Relaxed structures from a DFT study of the etch step (*O)3GeF + H2O(g) → (*O)2GeF(OH) + *OH (H2O breaking the Ge-O back bond; Ge in place of the reacting Si atom) on α-cristobalite SiO2(101) with 4.9 single silanols per nm²

They can include metastable forms, forms that only their symmetry keeps from distorting, and reference structures, such as a clean host or a free molecule. Many lattices were held, and may come from another functional. Learned potentials proposed many of the starting structures, and made any amorphous part.

A slab (1 F, 1 Ge, 17 H, 64 O and 31 Si atoms), relaxed in r2SCAN+rVV10 with the first 40 atoms held:
114
Lattice="12.8567 0 0 -2.0524 12.6918 0 0 0 22.5" pbc="T T F"
H 7.08 2.814 6
H 3.353 5.987 6
H -0.375 9.16 6
H 8.755 12.333 6
H 1.73 0.184 6.474
H 10.859 3.357 6.474
H 7.132 6.53 6.474
H 3.405 9.703 6.474
O 5.86 1.102 7.332
O 2.133 4.275 7.332
O 11.262 7.448 7.332
O 7.535 10.621 7.332
Si 6.589 2.542 7.355
Si 2.862 5.715 7.355
Si -0.866 8.888 7.355
Si 8.264 12.061 7.355
Si 2.254 0.295 7.843
O 9.267 0.518 7.774
Si 11.383 3.467 7.843
O 5.539 3.691 7.774
Si 7.656 6.64 7.843
O 1.812 6.864 7.774
Si 3.929 9.813 7.843
O 10.941 10.037 7.774
O 0 2.816 7.898
O 9.129 5.989 7.898
O 5.402 9.162 7.898
O 1.675 12.335 7.898
Si 5.232 0.017 8.345
O 2.383 1.84 8.29
Si 1.505 3.19 8.345
O 11.512 5.013 8.29
Si 10.634 6.363 8.345
O 7.785 8.186 8.29
Si 6.907 9.536 8.345
O 4.058 11.358 8.29
O 7.806 2.577 8.414
O 4.078 5.75 8.414
O 0.351 8.923 8.414
O 9.481 12.096 8.414
Si 9.103 1.717 8.858
O 10.407 2.672 8.865
Si 5.379 4.891 8.856
O 6.681 5.847 8.864
Si 1.648 8.064 8.854
O 2.954 9.027 8.877
Si 10.782 11.239 8.852
O -0.769 12.192 8.865
O 5.258 0.645 9.831
O 1.538 3.859 9.809
O 10.646 7.001 9.827
O 6.908 10.167 9.828
O 1.443 7.495 10.35
O 8.9 1.139 10.354
O 5.189 4.314 10.354
O 10.603 10.665 10.351
O 0.096 2.175 11.191
Si 0.852 3.605 11.241
O 5.611 8.318 11.188
H 4.201 10.68 11.24
Si 4.566 0.465 11.275
O 9.163 5.368 11.255
Si 9.974 6.772 11.274
Si 6.251 9.81 11.256
O 1.904 11.65 11.325
O 3.416 1.584 11.504
O -0.181 4.802 11.566
O 8.98 8.001 11.606
O 5.06 10.866 11.644
Si 9.427 1.354 11.872
Si 5.66 4.439 11.902
Si 1.94 7.671 11.882
Si 11.09 10.891 11.881
O 10.907 0.745 12.06
O 7.145 3.845 12.113
O 3.419 7.055 12.061
O -0.284 10.287 12.11
O 9.551 2.93 12.219
O -1.628 12.457 12.246
Si 12.439 1.141 12.337
O 2.078 9.235 12.281
O 5.647 0.748 12.429
O 2.003 3.636 12.379
Si 8.679 4.282 12.369
O 5.752 5.979 12.379
O 11.143 6.783 12.395
Si 4.968 7.383 12.364
O 7.398 9.97 12.377
Si 1.26 10.624 12.422
Si 3.278 2.69 12.698
Si -0.397 5.904 12.737
Si 8.741 9.133 12.747
O 4.604 3.606 12.798
O 0.888 6.889 12.829
O 10.019 10.126 12.825
O 8.483 0.533 12.892
Ge 6.901 0.305 13.538
O -0.209 1.845 13.792
O 8.88 4.939 13.844
O 5.106 8.177 13.776
H 4.771 10.727 13.823
O 1.44 11.274 13.901
H 0.691 1.784 14.148
O 2.882 1.96 14.099
O -0.737 5.162 14.144
H 9.772 4.875 14.212
H 5.982 8.197 14.187
O 8.392 8.437 14.173
H 3.326 1.139 14.337
H -0.375 4.278 14.281
H 2.333 11.215 14.278
O 4.474 11.491 14.342
H 8.825 7.605 14.394
F 6.719 1.456 14.793

A slab (1 F, 1 Ge, 17 H, 64 O and 31 Si atoms), relaxed in r2SCAN+rVV10 with the first 40 atoms held:
114
Lattice="12.8567 0 0 -2.0524 12.6918 0 0 0 22.5" pbc="T T F"
H 7.08 2.814 6
H 3.353 5.987 6
H -0.375 9.16 6
H 8.755 12.333 6
H 1.73 0.184 6.474
H 10.859 3.357 6.474
H 7.132 6.53 6.474
H 3.405 9.703 6.474
O 5.86 1.102 7.332
O 2.133 4.275 7.332
O 11.262 7.448 7.332
O 7.535 10.621 7.332
Si 6.589 2.542 7.355
Si 2.862 5.715 7.355
Si -0.866 8.888 7.355
Si 8.264 12.061 7.355
Si 2.254 0.295 7.843
O 9.267 0.518 7.774
Si 11.383 3.467 7.843
O 5.539 3.691 7.774
Si 7.656 6.64 7.843
O 1.812 6.864 7.774
Si 3.929 9.813 7.843
O 10.941 10.037 7.774
O 0 2.816 7.898
O 9.129 5.989 7.898
O 5.402 9.162 7.898
O 1.675 12.335 7.898
Si 5.232 0.017 8.345
O 2.383 1.84 8.29
Si 1.505 3.19 8.345
O 11.512 5.013 8.29
Si 10.634 6.363 8.345
O 7.785 8.186 8.29
Si 6.907 9.536 8.345
O 4.058 11.358 8.29
O 7.806 2.577 8.414
O 4.078 5.75 8.414
O 0.351 8.923 8.414
O 9.481 12.096 8.414
Si 1.645 8.064 8.848
Si 9.103 1.717 8.861
O 10.407 2.669 8.868
Si 5.378 4.895 8.855
O 6.68 5.85 8.864
O 2.954 9.018 8.867
Si 10.784 11.238 8.854
O -0.772 12.195 8.862
O 5.286 0.612 9.848
O 1.542 3.867 9.805
O 10.648 7.019 9.817
O 6.953 10.158 9.831
O 1.396 7.481 10.33
O 8.88 1.133 10.363
O 5.189 4.343 10.361
O 10.614 10.667 10.352
H 5.212 11.781 10.815
O 0.084 2.195 11.18
Si 0.847 3.621 11.234
O 9.146 5.402 11.228
Si 4.548 0.457 11.28
Si 9.966 6.802 11.26
O 5.478 8.492 11.271
Si 6.278 9.902 11.273
O 1.776 11.702 11.315
O 3.472 1.655 11.484
O 5.204 11.117 11.517
O -0.189 4.815 11.552
O 8.972 8.028 11.595
Si 9.412 1.395 11.885
Si 5.643 4.519 11.908
Si 1.898 7.672 11.855
Si 11.081 10.909 11.888
O 3.367 7.018 12.006
O 10.891 0.788 12.07
O 7.124 3.926 12.144
O 9.526 2.977 12.192
O 2.052 9.233 12.237
O -0.311 10.285 12.158
O -1.636 12.483 12.226
Si 12.434 1.163 12.33
O 5.635 0.685 12.443
O 1.992 3.649 12.378
Si 8.669 4.337 12.36
O 5.725 6.074 12.36
O 11.129 6.791 12.383
Si 4.881 7.45 12.358
O 7.397 9.942 12.429
Si 1.245 10.624 12.416
Si 3.293 2.738 12.69
Si -0.417 5.91 12.728
O 4.589 3.696 12.816
O 0.864 6.897 12.83
Si 8.764 9.126 12.78
O 9.991 10.18 12.826
O 8.466 0.613 12.93
Ge 6.896 0.226 13.539
O -0.205 1.872 13.782
O 8.887 5.01 13.827
O 5.001 8.259 13.767
H 4.91 10.616 13.903
O 1.49 11.234 13.902
H 0.693 1.795 14.142
O 2.913 1.998 14.089
O -0.766 5.152 14.125
H -0.434 4.252 14.24
H 9.793 5.006 14.168
H 8.579 7.444 14.241
O 8.629 8.406 14.218
H 2.391 11.135 14.25
O 4.524 11.395 14.33
H 3.444 1.251 14.383
H 4.956 7.786 14.601
F 6.634 1.323 14.834

A slab (1 F, 1 Ge, 17 H, 64 O and 31 Si atoms), relaxed in r2SCAN+rVV10 with the first 40 atoms held:
114
Lattice="12.8567 0 0 -2.0524 12.6918 0 0 0 22.5" pbc="T T F"
H 7.08 2.814 6
H 3.353 5.987 6
H -0.375 9.16 6
H 8.755 12.333 6
H 1.73 0.184 6.474
H 10.859 3.357 6.474
H 7.132 6.53 6.474
H 3.405 9.703 6.474
O 5.86 1.102 7.332
O 2.133 4.275 7.332
O 11.262 7.448 7.332
O 7.535 10.621 7.332
Si 6.589 2.542 7.355
Si 2.862 5.715 7.355
Si -0.866 8.888 7.355
Si 8.264 12.061 7.355
Si 2.254 0.295 7.843
O 9.267 0.518 7.774
Si 11.383 3.467 7.843
O 5.539 3.691 7.774
Si 7.656 6.64 7.843
O 1.812 6.864 7.774
Si 3.929 9.813 7.843
O 10.941 10.037 7.774
O 0 2.816 7.898
O 9.129 5.989 7.898
O 5.402 9.162 7.898
O 1.675 12.335 7.898
Si 5.232 0.017 8.345
O 2.383 1.84 8.29
Si 1.505 3.19 8.345
O 11.512 5.013 8.29
Si 10.634 6.363 8.345
O 7.785 8.186 8.29
Si 6.907 9.536 8.345
O 4.058 11.358 8.29
O 7.806 2.577 8.414
O 4.078 5.75 8.414
O 0.351 8.923 8.414
O 9.481 12.096 8.414
Si 5.38 4.893 8.848
Si 9.104 1.719 8.856
O 10.408 2.669 8.87
O 6.678 5.853 8.86
Si 1.65 8.065 8.856
O 2.953 9.024 8.864
Si 10.778 11.237 8.851
O -0.772 12.189 8.865
O 5.276 0.623 9.844
O 1.542 3.87 9.806
O 10.661 7.042 9.807
O 6.929 10.153 9.829
O 5.217 4.288 10.331
O 10.547 10.672 10.344
O 8.892 1.114 10.356
O 1.465 7.498 10.357
H 5.59 12.094 10.688
O 0.109 2.216 11.209
Si 0.865 3.646 11.247
O 9.124 5.472 11.212
Si 9.962 6.854 11.244
Si 4.571 0.51 11.297
Si 6.252 10.07 11.294
O 5.353 8.743 11.442
O 5.345 11.452 11.374
O 1.724 11.791 11.358
O 3.56 1.763 11.506
O -0.171 4.848 11.557
O 8.983 8.096 11.564
Si 9.431 1.443 11.874
Si 5.679 4.609 11.852
Si 1.92 7.728 11.898
Si 11.06 10.902 11.863
O -0.337 10.246 12.045
O 10.904 0.825 12.079
O 9.558 3.038 12.081
O 5.79 6.204 12.075
O 7.139 3.997 12.169
O 3.383 7.116 12.171
O -1.64 12.472 12.209
Si 12.454 1.167 12.34
Si 8.694 4.38 12.337
O 2.024 9.297 12.264
O 2.005 3.689 12.393
O 11.119 6.829 12.376
Si 4.922 7.524 12.438
O 7.443 10.103 12.377
Si 1.185 10.669 12.389
O 5.658 0.667 12.471
Si 3.356 2.85 12.703
Si -0.419 5.955 12.717
Si 8.73 9.193 12.735
O 4.604 3.874 12.813
O 0.848 6.954 12.838
O 10.021 10.163 12.862
O 8.464 0.768 12.958
Ge 4.925 12.653 13.355
O -0.167 1.834 13.809
O 8.984 5.001 13.813
O 4.914 10.953 13.775
O 1.349 11.333 13.867
O 5.136 7.931 13.987
H 0.739 1.778 14.148
O 3.04 2.111 14.117
H 9.906 4.974 14.112
O -0.788 5.21 14.12
O 8.351 8.443 14.129
H 6.031 8.187 14.246
H -0.374 4.356 14.296
H 8.725 7.568 14.288
H 3.69 1.483 14.45
H 1.2 10.767 14.629
H 4.736 10.852 14.718
F 6.639 0.646 14.919

A slab (1 F, 1 Ge, 17 H, 64 O and 31 Si atoms), relaxed in r2SCAN+rVV10 with the first 40 atoms held:
114
Lattice="12.8567 0 0 -2.0524 12.6918 0 0 0 22.5" pbc="T T F"
H 7.08 2.814 6
H 3.353 5.987 6
H -0.375 9.16 6
H 8.755 12.333 6
H 1.73 0.184 6.474
H 10.859 3.357 6.474
H 7.132 6.53 6.474
H 3.405 9.703 6.474
O 5.86 1.102 7.332
O 2.133 4.275 7.332
O 11.262 7.448 7.332
O 7.535 10.621 7.332
Si 6.589 2.542 7.355
Si 2.862 5.715 7.355
Si -0.866 8.888 7.355
Si 8.264 12.061 7.355
Si 2.254 0.294 7.843
O 9.266 0.518 7.774
Si 11.383 3.467 7.843
O 5.539 3.691 7.774
Si 7.656 6.64 7.843
O 1.812 6.864 7.774
Si 3.929 9.813 7.843
O 10.942 10.037 7.774
O 0 2.816 7.898
O 9.129 5.989 7.898
O 5.402 9.162 7.898
O 1.675 12.335 7.898
Si 5.232 0.017 8.345
O 2.383 1.84 8.29
Si 1.505 3.19 8.345
O 11.512 5.013 8.29
Si 10.634 6.363 8.345
O 7.785 8.186 8.29
Si 6.907 9.536 8.345
O 4.058 11.358 8.29
O 7.806 2.577 8.414
O 4.078 5.75 8.414
O 0.351 8.923 8.414
O 9.48 12.096 8.414
Si 9.103 1.718 8.857
O 10.407 2.673 8.867
Si 5.373 4.89 8.852
O 6.682 5.84 8.867
Si 1.651 8.065 8.852
O 2.956 9.029 8.876
Si 10.782 11.24 8.853
O -0.769 12.192 8.866
O 5.277 0.653 9.826
O 1.537 3.863 9.808
O 10.647 6.957 9.848
O 6.909 10.162 9.832
O 5.131 4.304 10.336
O 8.896 1.143 10.353
O 1.464 7.502 10.351
O 10.606 10.669 10.353
O 0.123 2.163 11.191
Si 0.874 3.597 11.25
O 5.684 8.264 11.192
Si 4.59 0.443 11.265
Si 10.026 6.737 11.323
Si 6.283 9.773 11.266
H 4.204 10.575 11.303
O 1.935 11.628 11.293
O 9.2 5.341 11.354
O 3.43 1.546 11.504
O -0.158 4.784 11.603
O 9.036 7.973 11.649
O 5.067 10.793 11.68
Si 9.435 1.312 11.87
Si 5.649 4.383 11.867
Si 1.986 7.676 11.876
Si -1.742 10.888 11.877
O 10.926 0.725 12.018
O 7.131 3.748 11.97
O 3.465 7.056 12.041
O -0.257 10.278 12.081
Si 12.45 1.129 12.327
O 9.516 2.873 12.298
O 2.125 9.241 12.28
O -1.603 12.452 12.255
O 5.669 0.713 12.426
O 2.039 3.614 12.37
Si 8.627 4.222 12.373
O 5.776 5.912 12.373
O 11.203 6.749 12.432
Si 5.02 7.334 12.359
O 7.439 9.944 12.377
Si 1.285 10.618 12.399
Si 3.29 2.647 12.7
O 4.626 3.552 12.801
Si -0.319 5.891 12.785
O 0.941 6.909 12.829
Si 8.784 9.123 12.765
O 10.059 10.121 12.834
O 8.515 0.426 12.861
Ge 6.93 0.262 13.519
O -0.258 1.837 13.787
O 8.703 4.9 13.849
O 5.17 8.11 13.781
H 4.774 10.703 13.876
O 1.447 11.298 13.87
O 2.893 1.903 14.093
H 3.225 1.01 14.246
H 0.639 1.846 14.155
O -0.445 5.187 14.231
H 6.053 8.14 14.174
O 8.433 8.458 14.206
H -0.636 4.242 14.254
H 2.332 11.235 14.264
O 4.474 11.482 14.37
H 8.963 7.708 14.497
H 8.444 4.357 14.6
F 6.827 1.471 14.736
